Relaxed point defects in Ti3GeO8 (C222)

Each is one defect in a periodic cell, named by the atoms that it adds and removes. Nearby atoms may have rearranged, and its site needn't be the most stable one. Unless it was free, the lattice is the bulk crystal's, which may come from another functional.

O in place of one Ti atom (Ge6O49Ti17, charge -4), loosely relaxed in r2SCAN:
72
Lattice="0 -9.5649 0 0 0 -10.5933 7.9446 -4.7824 -5.2967" pbc="T T T"
Ti 6.713 -11.936 -14.485
O 6.698 -9.93 -14.536
O 6.634 -4.415 -14.517
O 7.897 -7.55 -13.256
O 5.28 -12.459 -13.224
Ge 7.938 -9.452 -13.167
O 5.276 -6.685 -13.183
Ge 5.292 -4.794 -13.232
O 7.7 -11.341 -12.821
O 3.993 -9.974 -11.949
O 6.584 -9.095 -11.938
O 6.586 -5.132 -11.898
O 3.976 -4.407 -11.898
Ti 3.985 -2.401 -11.905
Ti 6.579 -7.11 -11.836
O 5.313 -11.534 -10.588
Ti -0.001 -9.559 -10.574
O 2.657 -2.829 -10.571
O 0.036 -1.966 -10.598
Ti 5.305 -9.559 -10.545
O 5.265 -7.607 -10.542
O 2.594 -6.76 -10.537
O 7.914 -6.774 -10.531
Ti 2.643 -4.794 -10.546
Ti 6.687 -12.016 -9.306
O 3.949 -9.264 -9.276
O 1.368 -9.952 -9.245
O 6.653 -9.93 -9.248
O 3.949 -5.176 -9.192
O 1.283 -4.355 -9.236
O 6.592 -4.419 -9.222
Ti 1.343 -2.362 -9.227
Ti 3.906 -7.203 -9.149
O 0.537 -7.107 -8.629
O 2.712 -1.95 -7.955
O 5.335 -12.442 -7.894
Ge 2.669 -9.567 -7.884
O 5.347 -6.687 -7.935
Ge 5.323 -4.779 -7.932
O 2.848 -7.741 -7.834
O 4.038 -9.992 -6.643
O 1.383 -9.552 -6.621
O 6.655 -9.187 -6.636
Ti 6.644 -7.185 -6.61
O 6.636 -5.199 -6.624
O 1.315 -4.757 -6.646
O 4.042 -4.419 -6.602
Ti 4.017 -2.426 -6.57
O 7.804 -12.443 -5.512
Ti 0.141 -9.457 -5.381
Ti 2.55 -4.898 -5.397
Ti 5.311 -9.583 -5.26
O 5.338 -7.613 -5.27
O 5.328 -11.523 -5.25
O 0.028 -7.64 -5.192
O 2.681 -6.725 -5.238
O 2.703 -2.788 -5.245
Ti 3.936 -7.121 -4.011
Ti 1.343 -2.397 -4.012
O 1.345 -9.966 -3.897
O 3.974 -9.203 -3.945
O 4.011 -5.156 -3.924
O 1.342 -4.392 -3.915
O 0.048 -6.669 -2.671
Ge 0.021 -4.78 -2.651
Ge 2.67 -9.581 -2.638
O 2.665 -7.674 -2.624
O 0.028 -2.881 -2.616
O 2.651 -1.925 -2.611
O 1.391 -9.195 -1.307
Ti 1.322 -7.187 -1.324
O 1.312 -5.176 -1.315

O in place of one Ti atom (Ge6O49Ti17, charge -6), loosely relaxed in r2SCAN:
72
Lattice="0 -9.5649 0 0 0 -10.5933 7.9446 -4.7824 -5.2967" pbc="T T T"
O 7.931 -7.13 -15.868
Ti 6.966 -12.215 -14.829
O 6.736 -9.96 -14.622
O 6.541 -4.435 -14.564
O 5.321 -6.681 -13.258
Ge 5.314 -4.728 -13.283
O 5.323 -12.39 -13.184
O 7.871 -11.456 -13.093
Ti 4.027 -11.966 -11.963
O 6.609 -9.191 -11.986
Ti 6.622 -7.186 -11.961
O 3.981 -4.408 -11.984
O 3.966 -9.959 -11.933
O 6.602 -5.186 -11.932
O 2.834 -6.708 -10.71
O 7.918 -12.45 -10.636
O 5.302 -11.532 -10.568
Ti 5.307 -9.59 -10.593
O 5.333 -7.641 -10.614
O 7.917 -6.769 -10.579
Ti 2.598 -4.819 -10.618
O 2.684 -2.853 -10.608
O 0.82 -7.724 -9.792
Ti 1.309 -2.321 -9.351
O 6.644 -9.943 -9.274
O 3.971 -9.202 -9.262
Ti 3.97 -7.193 -9.291
O 4.024 -5.164 -9.257
O 6.626 -4.425 -9.253
Ti 6.67 -11.982 -9.233
O 1.421 -10.093 -9.196
O 1.404 -4.474 -9.165
O 5.26 -6.778 -8.019
Ge 0.007 -4.807 -7.97
O 5.323 -12.473 -7.926
Ge 2.662 -9.645 -7.948
Ge 7.939 -9.608 -7.898
O 2.675 -7.687 -7.915
O 7.937 -7.669 -7.943
Ge 5.3 -4.841 -7.938
O 0.029 -2.897 -7.912
O 2.714 -2.013 -7.885
O 1.332 -9.213 -6.653
O 6.545 -9.22 -6.722
Ti 1.304 -7.203 -6.661
O 6.53 -5.267 -6.679
O 3.945 -9.965 -6.644
O 1.282 -5.172 -6.593
O 3.958 -4.435 -6.63
Ti 3.988 -2.423 -6.576
Ti 6.642 -7.086 -6.521
O 7.179 -11.936 -6.041
Ti 5.359 -9.639 -5.27
O 5.241 -7.643 -5.299
O 2.601 -6.763 -5.289
Ti 2.626 -4.801 -5.285
O 2.553 -2.872 -5.313
Ti 0 -0.029 -5.306
O 5.017 -11.51 -5.104
O 1.363 -9.967 -4.006
O 3.967 -9.188 -3.918
Ti 3.926 -7.188 -3.938
O 3.944 -5.176 -3.942
O 1.321 -4.398 -3.894
Ti 1.304 -2.403 -3.93
O 0.143 -6.693 -2.891
O 2.646 -1.903 -2.661
Ge 2.626 -9.513 -2.625
O 2.695 -7.614 -2.643
O 1.313 -9.217 -1.426
O 1.219 -5.195 -1.258
Ti 1.053 -7.43 -0.994

O in place of one Ti atom (Ge6O49Ti17, charge +1, atomic moments summing to 2.5 μB), loosely relaxed in r2SCAN:
72
Lattice="0 -9.5649 0 0 0 -10.5933 7.9446 -4.7824 -5.2967" pbc="T T T"
O 6.6 -9.867 -14.592
O 6.578 -4.411 -14.562
Ti 6.679 -11.92 -14.504
O 5.231 -12.447 -13.307
O 7.853 -11.402 -13.254
Ge 7.926 -9.571 -13.305
O 7.871 -7.621 -13.333
Ge 5.289 -4.772 -13.279
O 5.284 -6.696 -13.209
O 4.001 -9.975 -11.966
O 6.656 -5.139 -11.978
O 4.008 -4.419 -11.963
Ti 4.003 -11.968 -11.914
O 6.713 -9.181 -11.918
Ti 6.626 -7.239 -11.911
O 5.41 -11.564 -10.655
Ti 5.294 -9.559 -10.597
O 0.012 -7.616 -10.576
O 5.282 -7.643 -10.636
O 2.649 -6.74 -10.608
Ti 7.919 -4.929 -10.593
Ti 2.676 -4.791 -10.601
O 2.682 -2.835 -10.594
O 7.896 -6.808 -10.53
O 3.984 -9.273 -9.286
O 4.007 -5.172 -9.271
O 6.64 -4.325 -9.286
Ti 1.319 -2.393 -9.278
Ti 6.55 -11.923 -9.181
O 1.302 -9.954 -9.237
O 6.648 -9.964 -9.246
Ti 3.899 -7.215 -9.209
O 1.337 -4.399 -9.238
O 5.267 -12.435 -7.951
Ge 2.644 -9.548 -7.999
O 2.701 -7.718 -7.98
O 5.338 -6.692 -7.99
Ge 5.293 -4.801 -7.985
O 2.669 -1.933 -7.989
O 7.886 -11.466 -7.872
Ge 7.933 -9.572 -7.92
O 1.298 -9.57 -6.666
O 6.575 -9.151 -6.674
O 6.581 -5.146 -6.672
O 1.336 -4.665 -6.682
O 3.939 -4.411 -6.688
Ti 3.965 -11.891 -6.621
O 3.866 -9.939 -6.618
Ti 6.58 -7.168 -6.615
O 1.214 -6.994 -5.81
O 5.329 -11.488 -5.367
Ti 5.291 -9.571 -5.306
O 5.204 -7.569 -5.325
O 2.44 -6.755 -5.317
O 7.936 -6.734 -5.332
Ti 7.908 -4.78 -5.303
Ti 2.7 -4.629 -5.29
O 2.744 -2.765 -5.19
O 0.431 -7.682 -4.964
O 1.363 -9.999 -3.97
O 3.948 -5.252 -3.993
O 1.28 -4.427 -4
O 3.942 -9.181 -3.932
Ti 4.021 -7.227 -3.865
Ti 1.323 -2.405 -3.886
Ge 2.64 -9.576 -2.621
O 2.622 -7.663 -2.648
O 0.02 -2.895 -2.615
O 2.609 -1.915 -2.582
O 1.311 -5.159 -1.351
O 1.335 -9.184 -1.341
Ti 1.311 -7.173 -1.289

O in place of one Ti atom (Ge6O49Ti17, charge -1, atomic moments summing to 0.9 μB), loosely relaxed in r2SCAN:
72
Lattice="0 -9.5649 0 0 0 -10.5933 7.9446 -4.7824 -5.2967" pbc="T T T"
Ti 6.587 -12.008 -14.632
O 6.643 -4.405 -14.53
O 6.702 -10.075 -14.436
O 7.892 -7.592 -13.293
O 5.377 -12.423 -13.186
O 5.291 -6.667 -13.175
Ge 5.302 -4.782 -13.228
Ti 3.979 -11.937 -11.923
O 3.935 -9.929 -11.89
O 6.598 -9.152 -11.923
Ti 6.654 -7.103 -11.907
O 6.626 -5.134 -11.922
O 3.999 -4.367 -11.917
Ti 5.324 -9.555 -10.578
O 5.297 -7.56 -10.566
O 7.929 -6.754 -10.56
O 2.653 -6.725 -10.624
Ti 2.636 -4.762 -10.617
O 2.636 -2.809 -10.621
O 7.85 -12.406 -10.547
O 5.242 -11.488 -10.541
Ti 6.621 -11.99 -9.271
O 1.36 -9.981 -9.262
Ti 4.008 -7.125 -9.339
O 1.294 -4.357 -9.269
Ti 1.322 -2.39 -9.302
O 6.595 -9.92 -9.215
O 3.954 -5.161 -9.234
O 6.574 -4.425 -9.208
O 3.924 -9.064 -9.149
O 2.361 -7.707 -8.09
O 0.317 -6.702 -8.105
O 2.695 -1.968 -7.98
O 5.299 -12.455 -7.886
O 7.942 -11.46 -7.942
Ge 2.651 -9.659 -7.922
Ge 7.931 -9.556 -7.944
O 7.914 -7.65 -7.938
O 5.214 -6.702 -7.887
Ge 5.277 -4.781 -7.919
Ge 0.03 -4.691 -7.903
O 1.27 -7.299 -7.311
O 3.988 -9.97 -6.617
O 1.394 -9.494 -6.609
O 6.656 -9.197 -6.594
Ti 6.611 -7.188 -6.626
O 6.596 -5.193 -6.622
O 1.266 -4.836 -6.628
O 3.977 -4.413 -6.619
Ti 3.944 -2.459 -6.591
Ti 2.518 -4.91 -5.365
O 7.935 -12.406 -5.339
O 5.307 -11.557 -5.269
Ti 5.277 -9.558 -5.262
Ti 0.059 -9.439 -5.29
O 2.724 -6.734 -5.264
O 2.669 -2.797 -5.256
O 5.355 -7.634 -5.239
Ti 3.952 -7.107 -3.992
Ti 1.329 -2.398 -4.01
O 1.347 -9.942 -3.923
O 4.002 -9.208 -3.915
O 4.013 -5.138 -3.924
O 1.304 -4.388 -3.91
Ge 2.666 -9.564 -2.649
O 2.649 -7.662 -2.644
O 2.672 -1.903 -2.641
Ti 1.325 -7.171 -1.364
O 1.34 -9.182 -1.349
O 1.308 -5.163 -1.343
O 0.021 -1.966 -0.034
Ti 0.012 -0.014 -0.024

O in place of one Ti atom (Ge6O49Ti17, charge -3, atomic moments summing to 0.8 μB), loosely relaxed in r2SCAN:
72
Lattice="0 -9.5649 0 0 0 -10.5933 7.9446 -4.7824 -5.2967" pbc="T T T"
Ti 6.656 -12.006 -14.51
O 6.791 -10.018 -14.456
O 6.657 -4.412 -14.494
O 5.184 -12.486 -13.296
O 7.933 -7.432 -13.252
Ge 7.936 -9.26 -13.218
O 5.271 -6.677 -13.183
Ge 5.264 -4.805 -13.242
O 7.503 -11.656 -12.735
O 6.597 -9.054 -11.959
Ti 3.987 -11.953 -11.918
O 3.989 -9.97 -11.945
O 6.567 -5.105 -11.886
O 3.97 -4.411 -11.895
Ti 6.562 -7.063 -11.811
O 5.352 -11.534 -10.628
Ti 2.655 -4.781 -10.558
O 2.69 -2.8 -10.578
O 0.061 -1.946 -10.625
Ti 5.312 -9.559 -10.548
O 5.259 -7.598 -10.549
O 7.904 -6.753 -10.514
O 2.575 -6.745 -10.508
Ti 6.685 -12.018 -9.304
O 1.392 -9.907 -9.266
O 3.971 -9.259 -9.273
O 1.292 -4.284 -9.261
Ti 1.389 -2.294 -9.273
O 6.649 -9.929 -9.245
Ti 3.922 -7.187 -9.157
O 3.954 -5.168 -9.2
O 6.597 -4.411 -9.211
O 0.494 -7.205 -8.32
O 2.738 -1.909 -7.959
O 5.328 -12.441 -7.883
Ge 2.69 -9.545 -7.878
O 5.365 -6.685 -7.937
Ge 5.316 -4.778 -7.933
O 2.876 -7.725 -7.832
O 1.235 -4.957 -6.732
O 4.048 -9.975 -6.609
O 1.372 -9.53 -6.644
O 6.687 -9.199 -6.602
Ti 6.655 -7.186 -6.618
O 6.611 -5.182 -6.599
O 3.996 -4.42 -6.627
Ti 4.008 -2.431 -6.578
O 7.861 -12.416 -5.44
Ti 0.148 -9.458 -5.372
Ti 2.504 -4.935 -5.442
Ti 5.32 -9.581 -5.266
O 5.369 -7.626 -5.255
O 2.684 -6.746 -5.255
O 2.659 -2.822 -5.295
O 5.334 -11.526 -5.237
O 0.052 -7.636 -5.168
Ti 3.941 -7.121 -4.016
O 4.002 -5.169 -3.96
O 1.324 -4.407 -3.959
Ti 1.348 -2.4 -4.013
O 1.37 -9.961 -3.922
O 4.025 -9.212 -3.923
O 0.032 -6.677 -2.65
Ge 0.027 -4.79 -2.654
Ge 2.681 -9.573 -2.648
O 2.674 -7.668 -2.626
O 0.034 -2.895 -2.621
O 2.641 -1.915 -2.618
O 1.377 -9.188 -1.332
Ti 1.332 -7.174 -1.327
O 1.338 -5.174 -1.336
Ti 0.016 -9.551 -0.017

O in place of one Ti atom (Ge6O49Ti17, charge -5, atomic moments summing to 0.9 μB), loosely relaxed in r2SCAN:
72
Lattice="0 -9.5649 0 0 0 -10.5933 7.9446 -4.7824 -5.2967" pbc="T T T"
O 7.937 -7.118 -15.879
Ti 6.787 -12.157 -14.743
O 6.702 -9.964 -14.6
O 6.556 -4.398 -14.492
O 5.276 -12.379 -13.195
O 5.314 -6.681 -13.244
Ge 5.295 -4.74 -13.248
O 7.828 -11.484 -13.074
O 6.628 -9.189 -11.973
Ti 6.631 -7.186 -11.955
O 3.977 -4.404 -11.963
Ti 4.002 -11.963 -11.936
O 3.992 -9.96 -11.939
O 6.593 -5.187 -11.905
O 2.835 -6.732 -10.735
O 5.307 -11.545 -10.556
Ti 5.32 -9.594 -10.595
O 5.35 -7.647 -10.598
O 7.942 -6.769 -10.587
Ti 2.591 -4.821 -10.594
O 2.676 -2.857 -10.592
O 0.694 -7.475 -9.898
O 6.662 -9.966 -9.274
Ti 3.97 -7.208 -9.302
O 4.013 -5.178 -9.259
O 6.613 -4.427 -9.251
Ti 1.291 -2.298 -9.348
Ti 6.656 -11.991 -9.231
O 1.405 -10.059 -9.193
O 3.992 -9.21 -9.249
O 1.379 -4.482 -9.179
Ge 2.658 -9.635 -7.951
O 2.612 -7.692 -7.977
O 7.928 -7.678 -7.957
O 5.229 -6.787 -7.997
Ge 0.002 -4.817 -7.971
O 5.337 -12.471 -7.908
Ge 5.292 -4.851 -7.938
O 0.027 -2.896 -7.918
O 2.721 -2.009 -7.897
O 6.567 -9.263 -6.707
Ti 1.291 -7.211 -6.661
O 6.539 -5.276 -6.691
O 3.935 -9.962 -6.63
O 1.337 -9.212 -6.634
O 1.287 -5.185 -6.613
O 3.956 -4.429 -6.641
Ti 3.979 -2.423 -6.59
Ti 6.657 -7.079 -6.54
O 7.245 -12.258 -5.992
Ti 5.357 -9.602 -5.29
O 0 -7.661 -5.297
O 5.262 -7.639 -5.302
O 2.634 -6.762 -5.328
Ti 2.63 -4.809 -5.294
O 2.592 -2.864 -5.296
Ti 0.003 -0.03 -5.296
O 5.108 -11.514 -5.149
O 1.356 -9.969 -3.98
Ti 3.942 -7.177 -3.954
O 3.97 -9.183 -3.924
O 3.954 -5.176 -3.947
O 1.321 -4.405 -3.914
Ti 1.317 -2.403 -3.935
O 0.12 -6.701 -2.814
O 2.674 -7.596 -2.688
Ge 2.653 -9.523 -2.638
Ge 0.003 -4.816 -2.617
O 2.638 -1.901 -2.644
O 1.391 -9.182 -1.395
O 1.246 -5.19 -1.287
Ti 1.154 -7.376 -1.146

O in place of one Ge atom (Ge5O49Ti18, charge -2), loosely relaxed in r2SCAN:
72
Lattice="0 -9.5649 0 0 0 -10.5933 7.9446 -4.7824 -5.2967" pbc="T T T"
O 7.937 -12.388 -15.875
Ti 6.592 -11.979 -14.574
O 6.607 -9.919 -14.525
O 6.561 -4.39 -14.548
O 7.874 -7.67 -13.256
O 5.277 -6.699 -13.257
O 5.28 -12.432 -13.219
O 7.877 -11.463 -13.232
Ge 5.252 -4.784 -13.239
O 3.933 -9.928 -11.896
O 6.619 -9.208 -11.947
Ti 6.595 -7.154 -11.911
O 6.569 -5.176 -11.939
O 3.95 -4.367 -11.949
Ti 3.942 -2.39 -11.891
O 2.667 -6.716 -10.655
O 7.864 -12.333 -10.583
Ti 5.369 -9.555 -10.63
O 5.26 -7.64 -10.629
O 7.938 -6.745 -10.605
Ti 2.582 -4.738 -10.567
O 2.583 -2.799 -10.618
Ti 0.019 -0.05 -10.56
O 5.215 -11.507 -10.52
Ti 6.611 -11.971 -9.258
O 1.275 -10.048 -9.296
O 6.668 -9.954 -9.266
O 4.003 -5.07 -9.284
O 1.247 -4.472 -9.292
Ti 3.894 -7.04 -9.219
O 6.614 -4.382 -9.248
Ti 1.334 -2.293 -9.189
O 4.224 -8.978 -8.966
O 3.4 -9.594 -7.974
O 7.937 -7.658 -7.955
O 2.61 -7.158 -7.996
O 5.34 -6.647 -7.995
O 5.342 -12.482 -7.884
O 7.933 -11.478 -7.924
Ge 0.022 -4.784 -7.943
Ge 5.33 -4.783 -7.943
O 2.597 -2.428 -7.886
O 4.203 -10.151 -6.924
Ti 1.337 -7.273 -6.701
O 6.626 -5.186 -6.65
Ti 3.888 -2.525 -6.67
O 6.664 -9.185 -6.623
O 1.277 -9.086 -6.593
Ti 6.613 -7.163 -6.633
O 1.258 -5.1 -6.605
O 4.012 -4.496 -6.594
O 5.215 -7.626 -5.366
O 5.258 -11.491 -5.26
Ti 5.367 -9.578 -5.257
Ti 0.022 -9.515 -5.329
O 2.585 -6.77 -5.268
O 7.855 -6.799 -5.3
Ti 2.584 -4.829 -5.318
O 2.67 -2.852 -5.226
O 3.928 -9.204 -3.993
Ti 3.943 -7.178 -3.998
Ti 1.309 -2.388 -3.985
O 1.323 -9.956 -3.945
O 3.948 -5.2 -3.935
O 1.305 -4.392 -3.929
O 2.641 -7.675 -2.655
Ge 2.64 -9.566 -2.646
Ge 0.002 -4.786 -2.647
O 2.639 -1.892 -2.635
O 1.309 -5.174 -1.37
O 1.329 -9.176 -1.342
Ti 1.313 -7.179 -1.314

O in place of one Ge atom (Ge5O49Ti18, charge -4), loosely relaxed in r2SCAN:
72
Lattice="0 -9.5649 0 0 0 -10.5933 7.9446 -4.7824 -5.2967" pbc="T T T"
Ti 7.929 -4.788 -15.864
Ti 6.606 -11.936 -14.557
O 6.515 -4.375 -14.591
O 6.58 -9.965 -14.482
O 5.313 -6.659 -13.263
O 5.283 -12.409 -13.222
O 7.904 -11.47 -13.187
Ge 5.26 -4.755 -13.23
O 6.655 -9.118 -11.951
O 6.612 -5.118 -11.962
O 3.951 -9.928 -11.928
Ti 6.642 -7.133 -11.928
O 3.991 -4.352 -11.916
Ti 3.953 -2.38 -11.886
O 5.343 -7.516 -10.658
O 2.54 -2.818 -10.691
Ti 5.268 -9.474 -10.558
O 0.018 -7.587 -10.563
O 2.674 -6.726 -10.637
O 7.886 -12.301 -10.532
O 5.241 -11.494 -10.549
Ti 2.609 -4.759 -10.492
O 1.182 -4.549 -9.356
O 4.028 -9.042 -9.297
O 4.011 -5.091 -9.268
Ti 6.587 -11.935 -9.249
O 1.123 -9.979 -9.204
O 6.633 -9.916 -9.239
Ti 3.918 -7.223 -9.212
O 6.581 -4.355 -9.239
Ti 1.366 -2.214 -9.228
O 3.145 -11.258 -8.445
O 5.33 -6.69 -7.985
O 2.712 -3.039 -8.021
O 0.024 -2.837 -7.983
O 7.935 -11.449 -7.929
O 2.643 -7.184 -7.946
Ge 0 -4.77 -7.943
Ge 5.293 -4.778 -7.932
O 5.367 -12.444 -7.825
Ti 3.937 -11.78 -6.684
Ti 1.372 -7.242 -6.68
O 6.644 -5.2 -6.684
O 6.649 -9.179 -6.633
O 1.281 -9.06 -6.571
Ti 6.626 -7.167 -6.623
O 1.305 -5.066 -6.639
O 3.936 -9.967 -6.457
O 4.093 -4.535 -6.526
Ti 2.668 -4.76 -5.388
O 5.338 -11.552 -5.292
Ti 5.271 -9.567 -5.301
Ti 0.019 -9.471 -5.32
O 5.275 -7.577 -5.306
O 7.939 -6.783 -5.335
O 2.661 -2.773 -5.315
O 0.028 -1.911 -5.316
O 2.61 -6.726 -5.25
Ti 3.954 -7.141 -3.98
O 1.307 -4.341 -3.97
Ti 1.333 -2.372 -4.007
O 1.325 -9.915 -3.926
O 3.971 -9.135 -3.9
O 3.914 -5.164 -3.881
Ge 0.022 -4.763 -2.659
O 0.003 -2.86 -2.661
O 2.659 -1.879 -2.67
Ge 2.643 -9.541 -2.635
O 2.633 -7.639 -2.638
O 1.348 -5.17 -1.399
O 1.349 -9.165 -1.317
Ti 1.328 -7.141 -1.302

O in place of one Ge atom (Ge5O49Ti18, charge -1, atomic moments summing to 0.9 μB), loosely relaxed in r2SCAN:
72
Lattice="0 -9.5649 0 0 0 -10.5933 7.9446 -4.7824 -5.2967" pbc="T T T"
Ti 6.595 -11.997 -14.579
O 6.633 -9.908 -14.504
O 6.569 -4.392 -14.547
O 5.276 -12.433 -13.234
O 7.887 -11.469 -13.248
O 7.884 -7.667 -13.237
O 5.272 -6.7 -13.242
Ge 5.256 -4.784 -13.24
O 6.646 -9.223 -11.965
O 3.954 -4.367 -11.951
O 3.94 -9.927 -11.903
Ti 6.595 -7.138 -11.907
O 6.572 -5.178 -11.936
Ti 3.942 -2.389 -11.9
Ti 5.418 -9.57 -10.699
O 2.666 -6.704 -10.664
O 7.859 -12.326 -10.586
O 5.249 -7.678 -10.597
O 7.931 -6.74 -10.597
Ti 2.569 -4.726 -10.602
O 2.583 -2.794 -10.625
Ti 0.032 -0.056 -10.566
O 5.224 -11.512 -10.537
Ti 6.609 -11.963 -9.26
O 1.29 -10.044 -9.304
O 6.637 -9.942 -9.259
O 4.005 -5.075 -9.283
O 1.264 -4.455 -9.293
Ti 3.89 -6.993 -9.231
O 6.611 -4.374 -9.248
Ti 1.335 -2.29 -9.195
O 4.137 -9.063 -8.933
O 7.937 -7.662 -7.95
O 2.624 -7.191 -7.994
O 5.333 -6.662 -8.004
O 5.336 -12.471 -7.877
O 7.935 -11.472 -7.935
O 3.375 -9.578 -7.95
Ge 7.924 -9.567 -7.944
Ge 0.068 -4.785 -7.945
Ge 5.342 -4.785 -7.944
O 2.628 -2.386 -7.897
O 4.118 -10.064 -6.939
Ti 1.334 -7.278 -6.698
Ti 3.889 -2.579 -6.658
O 6.637 -9.195 -6.626
O 1.289 -9.092 -6.585
Ti 6.611 -7.171 -6.634
O 6.621 -5.193 -6.648
O 1.273 -5.115 -6.603
O 4.011 -4.495 -6.599
O 7.933 -12.394 -5.29
O 5.253 -11.455 -5.29
Ti 0.031 -9.511 -5.323
O 5.227 -7.619 -5.348
O 2.583 -6.774 -5.265
O 7.857 -6.806 -5.303
Ti 2.569 -4.84 -5.286
Ti 5.418 -9.56 -5.188
O 2.665 -2.863 -5.222
O 3.934 -9.206 -3.989
Ti 3.942 -7.178 -3.993
Ti 1.306 -2.385 -3.975
O 1.323 -9.956 -3.942
O 3.952 -5.2 -3.934
O 1.29 -4.4 -3.929
O 2.639 -7.675 -2.656
Ge 2.641 -9.566 -2.648
O 2.639 -1.892 -2.637
O 1.294 -5.169 -1.37
O 1.331 -9.177 -1.345
Ti 1.31 -7.182 -1.325

O in place of one Ge atom (Ge5O49Ti18, charge -3, atomic moments summing to 0.9 μB), loosely relaxed in r2SCAN:
72
Lattice="0 -9.5649 0 0 0 -10.5933 7.9446 -4.7824 -5.2967" pbc="T T T"
Ti 6.681 -11.969 -14.502
O 6.661 -9.982 -14.535
O 6.591 -4.397 -14.54
O 7.811 -7.647 -13.392
O 5.313 -12.419 -13.203
O 7.933 -11.451 -13.175
O 5.271 -6.666 -13.234
Ge 5.278 -4.768 -13.235
O 3.963 -4.365 -11.967
Ti 3.961 -11.939 -11.902
O 3.946 -9.929 -11.921
O 6.634 -9.141 -11.948
Ti 6.636 -7.148 -11.935
O 6.606 -5.136 -11.944
O 2.684 -6.727 -10.656
O 2.54 -2.834 -10.714
O 7.895 -12.31 -10.553
Ti 5.274 -9.482 -10.555
O 0.043 -7.614 -10.556
O 5.358 -7.526 -10.635
O 5.212 -11.507 -10.52
Ti 2.659 -4.779 -10.536
Ti 1.224 -2.306 -9.386
Ti 6.612 -11.941 -9.271
O 1.209 -10.061 -9.302
O 6.641 -9.928 -9.25
O 4.019 -9.053 -9.279
O 4.027 -5.028 -9.301
Ti 3.9 -7.245 -9.231
O 1.317 -4.419 -9.24
O 6.612 -4.364 -9.238
O 3.205 -11.422 -8.464
O 7.911 -7.643 -7.994
O 2.637 -7.137 -7.959
O 5.294 -6.67 -8.006
Ge 5.294 -4.76 -7.955
Ge 0.003 -4.754 -7.937
O 5.414 -12.437 -7.815
O 2.277 -2.272 -7.592
O 6.613 -9.188 -6.662
Ti 1.393 -7.24 -6.668
Ti 6.551 -7.196 -6.697
O 3.977 -4.414 -6.656
O 1.295 -9.056 -6.606
O 6.573 -5.201 -6.648
O 1.268 -5.026 -6.589
Ti 4.07 -11.86 -6.544
O 3.982 -10.045 -6.487
O 7.878 -6.81 -5.404
Ti 2.639 -4.765 -5.355
O 0.1 -1.941 -5.387
Ti 5.284 -9.585 -5.287
Ti 0.043 -9.489 -5.346
O 5.262 -7.611 -5.321
O 2.622 -6.725 -5.252
Ti 7.938 -4.802 -5.294
O 5.385 -11.589 -5.23
O 2.772 -2.823 -5.155
O 1.349 -9.929 -3.956
Ti 3.967 -7.152 -3.978
O 3.995 -5.171 -3.957
Ti 1.343 -2.378 -3.997
O 3.992 -9.163 -3.9
O 1.332 -4.367 -3.921
O 2.634 -7.647 -2.653
Ge 0.009 -4.769 -2.656
Ge 2.645 -9.547 -2.641
O 0.007 -6.672 -2.643
O 2.639 -1.875 -2.634
O 1.318 -9.171 -1.357
Ti 1.321 -7.151 -1.322
O 1.286 -5.168 -1.336

Ti in place of one O atom (Ge6O47Ti19, charge +2), loosely relaxed in r2SCAN:
72
Lattice="0 -9.5649 0 0 0 -10.5933 7.9446 -4.7824 -5.2967" pbc="T T T"
Ti 6.771 -11.897 -14.498
O 6.68 -4.357 -14.517
O 6.693 -9.933 -14.385
O 7.913 -7.523 -13.287
O 5.309 -6.62 -13.285
Ge 5.372 -4.726 -13.281
O 5.462 -12.374 -13.176
Ge 7.93 -9.399 -13.058
O 4.016 -4.354 -12.063
Ti 4.035 -11.888 -11.981
O 3.996 -9.941 -11.963
Ti 6.607 -7.096 -11.945
O 6.595 -5.139 -11.905
O 6.664 -9.108 -11.791
Ti 2.687 -4.684 -10.786
O 5.189 -7.581 -10.725
O 2.678 -2.747 -10.709
O 7.786 -12.394 -10.574
Ti 5.295 -9.599 -10.57
O 7.901 -6.739 -10.552
O 5.244 -11.519 -10.516
Ti 7.872 -4.815 -10.502
O 2.452 -6.677 -10.343
O 1.389 -4.271 -9.395
O 1.35 -9.895 -9.276
O 3.926 -9.179 -9.254
Ti 4.06 -7.263 -9.333
O 3.957 -5.182 -9.302
Ti 1.352 -2.311 -9.337
Ti 6.558 -11.978 -9.177
O 6.568 -4.412 -9.176
O 6.544 -9.962 -9.149
Ti 2.183 -5.668 -8.215
O 0.356 -6.822 -8.066
Ge 7.936 -9.576 -7.963
O 5.373 -6.735 -8.049
O 2.667 -1.885 -7.972
Ge 2.64 -9.557 -7.944
Ge 5.239 -4.843 -7.927
O 5.231 -12.535 -7.798
O 2.786 -7.575 -7.798
O 3.537 -4.748 -6.952
Ti 3.961 -11.828 -6.576
O 3.994 -9.941 -6.638
O 1.373 -9.27 -6.608
O 6.703 -9.189 -6.565
Ti 6.624 -7.191 -6.624
O 6.446 -5.188 -6.554
Ti 1.295 -7.385 -6.435
O 7.882 -12.376 -5.384
O 5.27 -7.603 -5.328
Ti 7.907 -4.759 -5.329
O 2.677 -2.862 -5.322
O 5.319 -11.489 -5.227
Ti 5.375 -9.578 -5.22
Ti 2.677 -4.833 -5.21
O 2.494 -6.758 -5.087
O 4.085 -5.102 -4.067
O 1.202 -4.414 -4.089
O 3.964 -9.148 -3.951
Ti 3.986 -7.182 -3.964
Ti 1.335 -2.39 -3.979
O 1.328 -9.939 -3.94
O 0.001 -6.704 -2.653
O 2.706 -1.891 -2.723
Ge 2.655 -9.549 -2.645
O 0.055 -2.898 -2.629
O 2.744 -7.648 -2.522
O 1.389 -5.182 -1.458
O 1.314 -9.179 -1.374
Ti 1.334 -7.18 -1.304
O 0.012 -1.928 -0.045
